Relaxed structures from a DFT study of a Si dangling bond (backed by three Si, a centre of the Pb family) near the interface of HfO2/SiO2 on Si(110)

They can include metastable forms and reference structures, such as a clean host or a free molecule. Learned potentials proposed many of the starting structures, and made any amorphous part.

A reaction's end (H5Hf34O130Si122, net moment 1 μB), relaxed in r2SCAN:
291
Lattice="10.8885 0 0 0 11.549 0 -0.6497 0.8591 35.8661" pbc="T T T"
Si 2.408 5.838 0.152
Si 6.717 7.956 0.241
Si 2.55 9.851 0.237
Si 6.764 3.944 0.328
Si 8.026 5.981 0.256
Si 1.187 7.895 0.304
Si 7.911 10.018 0.319
Si 1.234 0.212 0.544
Si 6.503 0.357 0.502
Si 8.105 2.032 0.5
Si 2.591 2.12 0.451
Si 1.113 3.926 0.515
Si 3.934 5.946 2.064
Si 5.313 7.891 2.166
Si 3.893 9.784 2.21
Si 9.337 9.833 2.249
Si 5.362 4.052 2.258
Si 9.343 5.961 2.255
Si 10.732 7.896 2.269
Si 5.188 0.189 2.381
Si 10.771 0.153 2.436
Si 9.442 2.082 2.4
Si 3.938 2.164 2.359
Si 10.703 4.038 2.425
Si 2.601 5.968 4.099
Si 6.627 7.875 4.144
Si 6.649 0.167 4.221
Si 7.995 2.101 4.243
Si 6.67 4.054 4.214
Si 8.018 5.978 4.196
Si 1.198 7.872 4.197
Si 2.575 9.776 4.188
Si 8.004 9.79 4.192
Si 1.255 0.169 4.29
Si 2.553 2.141 4.255
Si 1.215 4.071 4.288
Si 5.29 0.181 6.129
Si 3.945 2.119 6.148
Si 5.299 4.044 6.128
Si 3.929 5.96 6.078
Si 9.368 5.97 6.131
Si 5.292 7.874 6.081
Si 10.752 7.875 6.141
Si 3.944 9.794 6.119
Si 9.371 9.793 6.127
Si 10.733 0.177 6.15
Si 9.377 2.114 6.165
Si 10.735 4.051 6.206
Si 7.999 5.965 8.041
Si 6.62 7.872 8.016
Si 7.989 9.79 8.048
Si 1.241 11.729 8.021
Si 6.644 11.735 8.045
Si 2.592 2.114 8.075
Si 8.012 2.114 8.095
Si 1.228 4.035 8.125
Si 6.646 4.034 8.065
Si 2.599 5.946 8.053
Si 1.243 7.877 8.054
Si 2.595 9.805 8.064
Si 9.414 5.968 9.918
Si 5.256 7.871 9.939
Si 9.386 9.79 9.945
Si -0.175 11.715 9.86
Si 3.905 2.117 10.036
Si 9.426 2.116 9.999
Si 5.311 4.01 10.014
Si 3.924 5.918 10.029
Si -0.121 7.886 9.964
Si 3.925 9.816 10.032
Si 5.293 11.737 9.964
Si -0.138 4.059 10.057
Si 6.733 7.867 11.747
Si 6.819 3.98 11.848
Si 8.074 5.956 11.813
Si 1.122 11.722 11.757
Si 6.757 11.737 11.791
Si 2.388 2.141 11.871
Si 1.253 7.865 11.881
Si 8.087 9.786 11.907
Si 8.138 2.053 11.968
Si 2.549 5.932 11.987
Si 2.536 9.843 11.978
Si 1.042 4.052 12.124
Si 5.218 0.432 13.511
Si 5.324 4.002 13.59
Si 5.421 8 13.638
Si 4.142 9.926 13.735
Si -0.147 11.701 13.701
Si 3.642 2.33 13.784
Si 4.097 6.019 13.776
Si 9.283 5.987 13.808
Si -0.068 7.773 13.789
Si 9.496 9.675 13.84
Si 9.224 1.898 14.115
Si 10.455 3.988 14.158
H 3.61 0.899 14.391
O 1.202 11.841 14.691
H 5.867 0.87 14.754
H 8.299 6.203 14.907
O 6.374 8.312 14.941
O 3.119 3.055 15.206
O 0.843 7.787 15.193
O 5.588 3.973 15.26
O 3.579 5.675 15.335
O 8.75 9.345 15.283
O 8.231 1.492 15.4
O 3.917 9.755 15.37
O 0.258 4.247 15.665
Si 4.075 4.205 15.903
Si 7.261 9.242 15.915
O 6.813 10.806 16.047
Si 1.223 11.519 16.262
O 0.413 10.129 16.414
Si 7.587 0.585 16.609
Si 0.938 8.604 16.576
Si 3.46 9.928 16.889
O 2.678 11.352 16.933
O 0.472 1.136 17.027
Si -0.126 4.514 17.202
O 2.447 8.68 17.16
O 7.165 8.529 17.347
O 9.408 5.402 17.352
O 6.507 1.414 17.518
O 4.047 4.073 17.489
O 8.75 11.629 17.626
O -0.012 7.988 17.7
O 10.409 3.178 18.035
O 1.066 5.258 18.017
O 4.53 9.949 18.106
Si 0.464 1.936 18.407
O 7.043 5.9 18.625
Si 8.634 5.772 18.7
O 1.928 2.319 19.007
Si 6.496 1.811 19.101
O 8.972 7.35 19.149
Hf 6.838 7.949 19.173
Si 10.477 8.007 19.244
O 7.293 3.176 19.33
Hf 3.634 3.739 19.374
Hf 9.105 11.142 19.489
O -0.129 1.027 19.648
Si 1.238 5.551 19.627
O 4.987 2.071 19.744
O 4.761 7.917 19.658
Si 4.216 9.495 19.654
O 2.821 5.601 19.884
O 7.702 9.63 19.885
O 7.244 0.623 19.966
O 0.56 6.982 20.023
O 10.372 9.455 19.96
O 8.988 5.003 20.084
O 2.717 9.808 20.119
O 0.568 4.358 20.484
O 5.013 4.788 20.514
Hf 6.99 4.56 20.721
O 5.215 10.131 20.754
O 6.693 6.73 21.005
Hf 1.6 1.476 21.073
O 2.981 2.969 21.156
Hf 4.476 6.65 21.414
O 9.024 11.301 21.529
Hf 6.903 10.772 21.607
O 3.168 12.038 21.781
Hf 10.085 4.673 21.925
Hf 4.582 2.112 21.983
O 3.077 7.976 22.016
O 0.714 11.21 21.987
O 6.386 3.063 22.051
O 9.533 7.454 22.084
Hf 2.479 10.007 22.134
Hf 9.984 9.441 22.226
O 8.062 5.033 22.527
O 7.785 9.22 22.599
O 5.648 12.017 22.626
O 9.439 2.885 22.682
O 1.007 2.17 22.831
O 3.392 5.585 22.8
Hf 7.722 7.135 22.808
O 0.935 8.79 22.941
O 0.511 5.558 22.992
O 5.595 7.413 23.098
Hf 10.13 0.887 23.227
Hf 1.774 6.99 23.453
O 3.751 2.894 23.728
Hf 7.572 2.921 23.743
O 3.775 10.03 23.753
O 8.224 0.984 23.884
O 9.785 10.498 23.889
O 5.973 4.691 24.438
Hf 4.006 4.837 24.532
Hf 4.867 8.502 24.617
O 6.279 10.134 24.623
Hf 4.964 11.687 24.576
Hf 1.898 2.299 24.743
O 8.329 6.741 24.748
O 6.043 1.886 24.79
O 3.321 7.136 24.835
O 0.177 1.152 25.009
O 3.121 0.772 25.256
O 2.069 4.282 25.267
O 0.676 6.817 25.358
Hf 8.27 10.546 25.401
O 7.955 3.529 25.641
Hf 7.144 5.456 26.007
O 5.857 7.091 25.993
O 9.714 9.23 26
Hf 9.789 7.349 26.118
O 8.861 12.037 26.482
O 3.883 5.42 26.643
O 4.503 9.245 26.599
O 5.267 11.814 26.636
Hf 6.444 2.351 26.735
Hf 1.738 5.681 26.801
O 1.59 2.051 26.883
Hf -0.116 12.07 27.045
O 7.366 9.827 27.063
O 4.394 2.571 27.174
O 8.57 6.148 27.328
Hf 3.249 0.799 27.409
O 6.223 4.284 27.396
O 1.732 10.843 27.373
Hf 4.453 7.344 27.456
O 0.132 4.668 27.56
O 2.44 7.552 27.603
Hf 5.728 10.207 27.919
O -0.129 7.415 27.981
Hf 1.114 9.045 28.257
Hf 4.388 4.182 28.411
O 6.803 1.663 28.522
O -0.439 1.754 28.485
O 2.449 4.56 28.47
O -0.516 10.449 28.459
Hf 1.03 3.044 28.698
O 5.355 8.503 28.936
Hf 9.764 5.675 28.971
O 4.892 6.06 29.023
O 4.293 11.441 29.013
O 2.63 1.837 29.259
O 8.02 11.298 29.634
O 8.247 4.625 29.726
Si 9.483 10.63 29.812
Si 7.301 1.166 29.963
O 0.186 4.343 30.124
O 1.726 8.974 30.069
O 4.685 3.295 30.299
O 9.163 9.159 30.297
Hf 4.102 1.143 30.588
O 8.341 2.192 30.626
O 9.746 6.741 30.643
Hf 5.349 7.212 30.633
O 6.027 0.914 30.918
O -0.493 11.456 30.854
Si 8.168 3.743 31.07
O 7.216 7.51 31.051
Si 8.775 7.892 31.196
O 3.985 8.4 31.365
Si 2.389 8.479 31.48
O 0.419 2.297 31.605
Si 0.05 3.885 31.692
Si 5.186 4.04 31.703
O 4.813 5.586 31.706
O 6.784 3.899 31.88
O 1.801 7.02 31.872
Si -0.231 0.881 32.101
O 9.39 4.077 32.108
O 3.283 11.755 32.105
O 1.11 4.638 32.65
O 9.004 8.345 32.734
O 1.981 9.487 32.665
O 4.418 3.08 32.791
O 9.277 1.104 32.908
Si 1.295 6.182 33.149
Si 2.27 11.009 33.122
O 0.85 11.77 33.088
O -0.172 6.62 33.636
Si 9.59 7.677 34.062
Si 4.356 3.037 34.423
O 2.283 6.398 34.44
Si 8.967 1.142 34.484
O 2.749 10.935 34.683
O 8.142 2.481 34.899
O 2.812 3.046 34.905
O 5.117 4.389 34.926
O 8.43 6.876 34.857
H 5.16 8.787 34.918
O 8.191 11.316 34.881
O 5.041 1.67 34.977
O -0.624 8.826 34.983
O -0.503 1.255 35.211
H -0.486 4.61 35.244

A reaction's end (H3Hf34O130Si122, net moment 1 μB), relaxed in r2SCAN:
289
Lattice="10.8885 0 0 0 11.549 0 -0.6497 0.8591 35.8661" pbc="T T T"
Si 2.414 5.841 0.161
Si 2.557 9.855 0.244
Si 6.772 3.948 0.341
Si 8.034 5.985 0.27
Si 1.193 7.898 0.312
Si 6.726 7.96 0.257
Si 7.919 10.023 0.332
Si 6.51 0.363 0.515
Si 8.114 2.037 0.514
Si 2.599 2.123 0.465
Si 1.12 3.929 0.529
Si 1.242 0.215 0.555
Si 3.941 5.948 2.076
Si 5.321 7.893 2.181
Si 3.902 9.786 2.219
Si 5.369 4.054 2.27
Si 9.352 5.963 2.268
Si 10.741 7.9 2.28
Si 9.345 9.837 2.264
Si 5.197 0.191 2.396
Si 10.78 0.156 2.449
Si 9.451 2.084 2.414
Si 3.947 2.165 2.374
Si 10.713 4.04 2.442
Si 2.61 5.97 4.113
Si 6.657 0.169 4.239
Si 6.678 4.056 4.226
Si 8.028 5.978 4.209
Si 1.207 7.875 4.208
Si 6.635 7.876 4.16
Si 2.587 9.777 4.2
Si 8.012 9.791 4.209
Si 1.265 0.169 4.304
Si 2.563 2.141 4.272
Si 8.003 2.103 4.257
Si 1.225 4.072 4.306
Si 5.307 4.045 6.14
Si 3.935 5.961 6.096
Si 9.38 5.97 6.143
Si 5.305 7.872 6.102
Si 3.957 9.794 6.131
Si 9.379 9.793 6.144
Si 5.302 0.18 6.152
Si 10.743 0.176 6.164
Si 3.955 2.117 6.166
Si 9.386 2.112 6.179
Si 10.745 4.049 6.224
Si 10.762 7.876 6.153
Si 6.636 7.869 8.038
Si 1.251 11.725 8.035
Si 2.602 2.111 8.094
Si 8.021 2.112 8.109
Si 1.235 4.029 8.148
Si 6.657 4.033 8.072
Si 2.601 5.946 8.071
Si 8.017 5.96 8.055
Si 1.252 7.885 8.067
Si 2.609 9.805 8.075
Si 8 9.792 8.069
Si 6.653 11.733 8.075
Si 9.448 5.966 9.922
Si -0.159 11.713 9.879
Si 9.429 2.102 10.016
Si 5.327 4.013 10.021
Si 3.933 5.917 10.042
Si -0.115 7.894 9.975
Si 5.266 7.87 9.959
Si 3.929 9.812 10.049
Si 9.382 9.797 9.98
Si 5.297 11.733 10.002
Si 3.923 2.115 10.052
Si -0.119 4.038 10.093
Si 6.877 4.009 11.821
Si 8.112 5.983 11.807
Si 6.724 7.861 11.784
Si 1.147 11.723 11.772
Si 2.453 2.119 11.928
Si 1.247 7.848 11.895
Si 8.066 9.801 11.944
Si 6.705 11.744 11.882
Si 8.131 2.046 11.98
Si 2.559 5.921 12.001
Si 2.527 9.822 11.985
Si 1.081 4.025 12.16
Si 5.212 0.331 13.634
Si 5.419 4.07 13.569
Si 3.938 2.27 13.7
Si 5.395 7.969 13.677
Si -0.129 11.724 13.71
Si 4.087 5.968 13.806
Si 9.295 5.992 13.818
Si -0.07 7.784 13.811
Si 4.099 9.874 13.757
Si 9.501 9.699 13.862
Si 9.219 1.91 14.117
Si 10.464 3.989 14.161
O 1.238 11.888 14.678
H 8.292 6.191 14.903
O 6.367 8.324 14.957
O 3.353 2.752 15.198
O 5.677 3.979 15.247
O 0.861 7.791 15.204
O 3.516 5.458 15.303
O 8.73 9.406 15.301
O 8.189 1.519 15.38
O 3.831 9.659 15.384
O 0.269 4.235 15.669
Si 4.145 4.038 15.882
Si 7.232 9.293 15.909
O 6.747 10.862 15.986
Si 1.247 11.543 16.245
O 0.431 10.152 16.37
Si 7.545 0.615 16.588
Si 0.923 8.623 16.58
Si 3.434 9.913 16.909
O 2.695 11.36 16.926
O 0.474 1.139 17.023
Si -0.13 4.519 17.2
O 2.403 8.691 17.237
O 9.405 5.41 17.349
O 7.143 8.61 17.357
O 6.473 1.438 17.51
O 4.072 3.956 17.472
O 8.7 11.631 17.603
O -0.078 8.031 17.673
O 10.401 3.183 18.034
O 1.063 5.269 18.005
O 4.52 9.949 18.11
Si 0.452 1.938 18.403
O 7.03 5.923 18.601
Si 8.62 5.782 18.692
O 1.912 2.322 19.011
Si 6.474 1.823 19.096
O 8.954 7.359 19.15
Hf 6.827 7.964 19.164
Si 10.455 8.029 19.228
O 7.272 3.188 19.323
Hf 3.619 3.74 19.368
Hf 9.077 11.157 19.473
O -0.148 1.028 19.638
Si 1.234 5.577 19.611
O 4.751 7.926 19.663
Si 4.207 9.504 19.662
O 4.971 2.074 19.754
O 2.819 5.614 19.863
O 7.691 9.64 19.893
O 7.227 0.633 19.955
O 0.562 7.015 19.989
O 10.354 9.474 19.951
O 8.969 5.01 20.076
O 2.709 9.823 20.125
O 0.557 4.395 20.475
O 5 4.793 20.508
Hf 6.977 4.566 20.721
O 5.206 10.14 20.759
O 6.683 6.734 21
Hf 1.591 1.475 21.072
O 2.968 2.974 21.151
Hf 4.468 6.656 21.411
O 9.011 11.315 21.519
Hf 6.896 10.782 21.61
O 3.159 12.045 21.788
Hf 10.074 4.687 21.918
Hf 4.571 2.121 21.981
O 3.069 7.983 22.017
O 0.703 11.216 21.984
O 6.376 3.073 22.051
O 9.523 7.461 22.069
Hf 2.47 10.012 22.139
Hf 9.973 9.452 22.214
O 8.053 5.042 22.525
O 7.779 9.228 22.599
O 5.641 12.028 22.626
O 9.431 2.896 22.675
O 0.998 2.176 22.826
O 3.382 5.592 22.796
Hf 7.715 7.144 22.802
O 0.923 8.796 22.937
O 0.498 5.569 22.991
O 5.588 7.421 23.095
Hf 10.12 0.896 23.223
Hf 1.765 6.997 23.452
O 3.742 2.904 23.726
Hf 7.565 2.931 23.741
O 3.767 10.037 23.756
O 8.216 0.995 23.882
O 9.774 10.507 23.879
O 5.966 4.7 24.436
Hf 3.999 4.847 24.531
Hf 4.861 8.509 24.617
O 6.272 10.142 24.62
Hf 4.958 11.695 24.575
Hf 1.891 2.307 24.741
O 8.323 6.754 24.744
O 6.036 1.896 24.79
O 3.315 7.141 24.833
O 0.17 1.158 25.006
O 3.116 0.782 25.255
O 2.061 4.29 25.266
O 0.67 6.825 25.359
Hf 8.265 10.553 25.398
O 7.949 3.538 25.639
Hf 7.14 5.465 26.004
O 5.851 7.098 25.992
O 9.714 9.243 25.997
Hf 9.784 7.361 26.116
O 8.855 12.043 26.48
O 3.877 5.427 26.644
O 4.497 9.251 26.599
O 5.263 11.821 26.635
Hf 6.439 2.36 26.734
Hf 1.733 5.688 26.801
O 1.584 2.058 26.882
Hf -0.122 12.075 27.044
O 7.361 9.83 27.058
O 4.39 2.577 27.177
O 8.566 6.156 27.325
Hf 3.244 0.806 27.408
O 6.217 4.294 27.393
O 1.727 10.849 27.373
Hf 4.449 7.349 27.457
O 0.127 4.675 27.561
O 2.436 7.558 27.605
Hf 5.723 10.212 27.916
O -0.135 7.424 27.98
Hf 1.11 9.052 28.259
Hf 4.384 4.189 28.414
O 6.802 1.677 28.522
O -0.444 1.759 28.483
O 2.444 4.565 28.47
O 10.368 10.455 28.463
Hf 1.024 3.05 28.698
O 5.354 8.508 28.936
Hf 9.759 5.683 28.97
O 4.887 6.067 29.025
O 4.289 11.446 29.011
O 2.624 1.842 29.258
O 8.017 11.307 29.63
O 8.245 4.631 29.725
Si 9.478 10.638 29.815
Si 7.299 1.175 29.962
O 0.184 4.351 30.125
O 1.721 8.978 30.072
O 4.677 3.301 30.305
O 9.155 9.171 30.308
Hf 4.098 1.147 30.587
O 8.339 2.198 30.629
O 9.742 6.751 30.641
Hf 5.346 7.218 30.635
O 6.024 0.921 30.915
O -0.5 11.467 30.858
Si 8.166 3.75 31.071
O 7.213 7.517 31.057
Si 8.772 7.899 31.202
O 3.982 8.407 31.364
Si 2.386 8.485 31.483
O 0.416 2.305 31.604
Si 0.048 3.893 31.692
Si 5.183 4.046 31.708
O 4.81 5.593 31.709
O 6.781 3.907 31.879
O 1.799 7.027 31.879
Si -0.233 0.889 32.104
O 9.388 4.086 32.108
O 3.284 11.761 32.107
O 1.109 4.643 32.651
O 9.005 8.346 32.742
O 1.98 9.495 32.667
O 4.421 3.089 32.803
O 9.28 1.114 32.919
Si 2.271 11.017 33.125
O 0.851 11.778 33.087
Si 1.296 6.186 33.155
O -0.171 6.62 33.644
Si 9.592 7.679 34.07
Si 4.363 3.044 34.435
O 2.284 6.399 34.447
Si 8.974 1.148 34.496
O 2.749 10.943 34.686
O 8.152 2.487 34.914
O 2.821 3.053 34.919
O 5.127 4.395 34.937
O 8.434 6.881 34.867
H 5.168 8.791 34.935
O 8.198 11.322 34.893
O 5.049 1.677 34.989
O -0.618 8.828 34.99
O -0.493 1.255 35.22
H -0.479 4.612 35.26

A reaction's end (H5Hf34O130Si122, net moment 1 μB), relaxed in HSE06:
291
Lattice="10.8885 0 0 0 11.549 0 -0.6497 0.8591 35.8661" pbc="T T T"
Si 2.408 5.851 0.18
Si 8.03 5.994 0.298
Si 1.183 7.905 0.325
Si 6.725 7.97 0.271
Si 2.556 9.857 0.25
Si 7.914 10.036 0.341
Si 6.775 3.957 0.365
Si 6.511 0.379 0.525
Si 8.119 2.044 0.525
Si 2.599 2.133 0.477
Si 1.121 3.938 0.549
Si 1.246 0.221 0.565
Si 3.938 5.958 2.085
Si 5.317 7.902 2.189
Si 3.9 9.794 2.224
Si 5.363 4.062 2.282
Si 9.351 5.976 2.284
Si 10.733 7.914 2.288
Si 9.341 9.851 2.269
Si 5.192 0.201 2.401
Si 9.453 2.093 2.425
Si 3.943 2.174 2.384
Si 10.781 0.165 2.456
Si 10.708 4.052 2.454
Si 2.604 5.982 4.113
Si 6.653 0.18 4.239
Si 6.673 4.067 4.23
Si 8.02 5.991 4.214
Si 1.203 7.887 4.208
Si 6.63 7.887 4.165
Si 2.583 9.788 4.199
Si 8.006 9.803 4.208
Si 1.262 0.179 4.309
Si 7.997 2.113 4.258
Si 2.554 2.152 4.273
Si 1.221 4.084 4.311
Si 5.293 0.194 6.143
Si 5.298 4.057 6.135
Si 3.928 5.974 6.091
Si 9.374 5.982 6.139
Si 5.296 7.885 6.1
Si 10.754 7.889 6.147
Si 3.951 9.807 6.126
Si 9.373 9.805 6.137
Si 10.733 0.188 6.16
Si 3.948 2.13 6.157
Si 9.38 2.124 6.175
Si 10.735 4.062 6.221
Si 8.005 5.974 8.041
Si 6.628 7.883 8.031
Si 1.242 11.739 8.026
Si 6.645 0.197 8.059
Si 2.589 2.125 8.075
Si 8.012 2.125 8.099
Si 1.225 4.043 8.139
Si 6.649 4.046 8.061
Si 2.592 5.959 8.059
Si 1.245 7.898 8.054
Si 2.599 9.819 8.062
Si 7.99 9.806 8.053
Si 9.435 5.986 9.9
Si 5.256 7.882 9.947
Si -0.171 11.729 9.866
Si 3.913 2.125 10.022
Si 9.419 2.119 10.002
Si 5.315 4.022 10.002
Si 3.925 5.928 10.023
Si -0.127 7.912 9.953
Si 3.921 9.823 10.028
Si 9.371 9.814 9.958
Si 5.285 11.746 9.978
Si -0.136 4.058 10.075
Si 6.868 4.019 11.793
Si 8.088 5.996 11.774
Si 6.708 7.883 11.774
Si 1.144 11.73 11.753
Si 2.429 2.139 11.876
Si 1.235 7.862 11.867
Si 8.047 9.818 11.911
Si 6.688 11.762 11.854
Si 8.121 2.053 11.963
Si 2.546 5.938 11.971
Si 2.521 9.834 11.956
Si 1.069 4.045 12.13
Si 5.401 4.119 13.53
Si 5.19 0.387 13.599
Si 3.911 2.338 13.631
Si 5.373 8.021 13.664
Si 4.078 9.928 13.734
Si -0.129 11.693 13.687
Si 4.078 6.02 13.769
Si 9.271 5.973 13.774
Si -0.105 7.764 13.764
Si 9.474 9.684 13.822
Si 9.243 1.897 14.081
Si 10.457 3.985 14.126
O 1.208 11.806 14.696
H 8.283 6.175 14.87
O 6.301 8.354 14.978
O 3.274 2.866 15.087
O 5.635 4.003 15.205
O 0.797 7.729 15.168
O 8.688 9.38 15.243
O 3.517 5.536 15.271
O 8.264 1.495 15.373
O 3.774 9.75 15.353
O 0.229 4.229 15.645
Si 4.103 4.095 15.828
Si 7.214 9.302 15.905
O 6.777 10.882 15.998
Si 1.153 11.453 16.259
O 0.348 10.059 16.351
H 4.087 1.181 16.476
Si 0.889 8.545 16.545
Si 7.634 0.599 16.587
H 4.807 1.135 16.632
Si 3.377 9.861 16.89
O 0.417 1.086 17.013
O 2.547 11.243 17.024
O 2.39 8.594 17.145
Si -0.16 4.487 17.18
O 9.371 5.363 17.346
O 4.029 3.972 17.414
O 7.146 8.615 17.352
O 6.635 1.476 17.528
O 8.762 11.561 17.593
O -0.058 7.954 17.681
O 10.399 3.144 18.006
O 1.024 5.236 17.99
O 4.48 9.889 18.072
Si 0.456 1.907 18.38
O 7.03 5.914 18.614
Si 8.616 5.76 18.695
O 1.919 2.292 18.971
Si 6.553 1.829 19.112
O 8.956 7.34 19.136
Hf 6.842 7.957 19.156
Si 10.467 7.981 19.23
Hf 3.65 3.722 19.324
O 7.336 3.191 19.366
Hf 9.117 11.116 19.469
O -0.129 1.009 19.63
Si 1.218 5.516 19.594
Si 4.218 9.489 19.641
O 5.032 2.075 19.723
O 4.767 7.915 19.666
O 2.802 5.554 19.821
O 10.38 9.429 19.945
O 7.723 9.619 19.897
O 7.283 0.622 19.956
O 0.549 6.95 19.997
O 8.975 5.017 20.086
O 2.732 9.801 20.131
O 0.548 4.337 20.466
O 5.006 4.796 20.487
Hf 6.98 4.572 20.735
O 5.246 10.15 20.691
Hf 1.6 1.459 21.047
O 6.691 6.735 21.005
O 2.994 2.939 21.096
Hf 4.484 6.654 21.414
O 9.037 11.283 21.514
Hf 6.918 10.772 21.592
O 3.163 12.032 21.781
Hf 10.08 4.664 21.916
Hf 4.581 2.103 21.96
O 3.084 7.973 22.022
O 0.714 11.2 21.973
O 6.373 3.074 22.061
O 9.53 7.464 22.094
Hf 2.475 10.001 22.137
Hf 9.986 9.442 22.226
O 8.062 5.039 22.518
O 7.783 9.226 22.609
O 5.647 12.01 22.614
O 9.434 2.89 22.701
O 1.004 2.158 22.8
O 3.392 5.582 22.782
Hf 7.724 7.136 22.807
O 0.94 8.785 22.936
O 0.509 5.556 22.969
O 5.596 7.4 23.098
Hf 10.129 0.884 23.223
Hf 1.772 6.979 23.441
O 3.749 2.892 23.698
Hf 7.562 2.903 23.748
O 3.771 10.02 23.754
O 8.215 0.973 23.855
O 9.796 10.503 23.886
O 5.967 4.678 24.451
Hf 4.003 4.841 24.519
Hf 4.864 8.492 24.617
O 6.261 10.124 24.627
Hf 4.951 11.679 24.565
Hf 1.899 2.299 24.718
O 8.321 6.709 24.745
O 6.046 1.864 24.803
O 3.322 7.106 24.826
O 0.186 1.163 24.994
O 3.115 0.782 25.242
O 2.083 4.277 25.253
O 0.681 6.799 25.35
Hf 8.261 10.531 25.393
O 7.938 3.514 25.644
Hf 7.135 5.441 26.01
O 5.853 7.083 25.993
O 9.657 9.183 25.971
Hf 9.787 7.314 26.108
O 8.894 12.016 26.449
O 3.889 5.409 26.645
O 4.488 9.223 26.587
O 5.222 11.8 26.625
Hf 6.433 2.341 26.744
Hf 1.75 5.675 26.792
O 1.593 2.055 26.872
Hf -0.106 12.075 27.035
O 7.347 9.874 27.073
O 4.403 2.561 27.208
O 8.574 6.129 27.321
Hf 3.237 0.803 27.401
O 6.226 4.268 27.411
O 1.725 10.835 27.363
Hf 4.447 7.334 27.455
O 0.139 4.683 27.564
O 2.433 7.538 27.599
Hf 5.695 10.21 27.906
O -0.14 7.426 27.975
Hf 1.111 9.04 28.266
Hf 4.392 4.188 28.424
O 6.834 1.593 28.497
O -0.433 1.766 28.464
O 2.452 4.556 28.463
O -0.499 10.461 28.476
Hf 1.03 3.051 28.689
O 5.33 8.504 28.927
Hf 9.764 5.679 28.976
O 4.896 6.065 29.026
O 4.272 11.437 29.005
O 2.623 1.836 29.256
O 8.253 4.623 29.726
O 8.058 11.285 29.696
Si 9.532 10.652 29.849
Si 7.313 1.147 29.961
O 0.189 4.343 30.127
O 1.746 8.958 30.067
O 4.674 3.297 30.322
O 9.274 9.186 30.376
Hf 4.097 1.141 30.579
O 8.328 2.195 30.622
O 9.722 6.745 30.642
Hf 5.361 7.231 30.628
O 6.021 0.907 30.89
O -0.443 11.506 30.863
O 7.223 7.594 31.012
Si 8.17 3.743 31.067
Si 8.787 7.914 31.212
O 3.991 8.397 31.376
Si 2.399 8.49 31.489
O 0.434 2.325 31.644
Si 0.051 3.905 31.699
Si 5.193 4.051 31.716
O 4.846 5.6 31.699
O 6.789 3.901 31.876
O 1.796 7.048 31.911
Si -0.209 0.907 32.13
O 9.389 4.082 32.102
O 3.299 11.782 32.122
O 1.103 4.668 32.654
O 1.997 9.521 32.652
O 4.432 3.122 32.827
O 8.976 8.313 32.768
O 9.296 1.111 32.934
Si 2.289 11.03 33.135
O 0.873 11.796 33.111
Si 1.292 6.2 33.178
O -0.174 6.623 33.672
Si 9.583 7.672 34.095
Si 8.976 1.149 34.509
Si 4.37 3.069 34.455
O 2.277 6.411 34.47
O 2.753 10.93 34.696
O 8.162 2.49 34.932
O 2.83 3.074 34.942
O 8.434 6.877 34.903
H 5.175 8.797 34.946
O 8.187 11.332 34.901
O 5.053 1.701 35.005
O 5.132 4.415 34.963
O -0.624 8.826 35.003
O -0.498 1.245 35.24
H -0.475 4.622 35.279
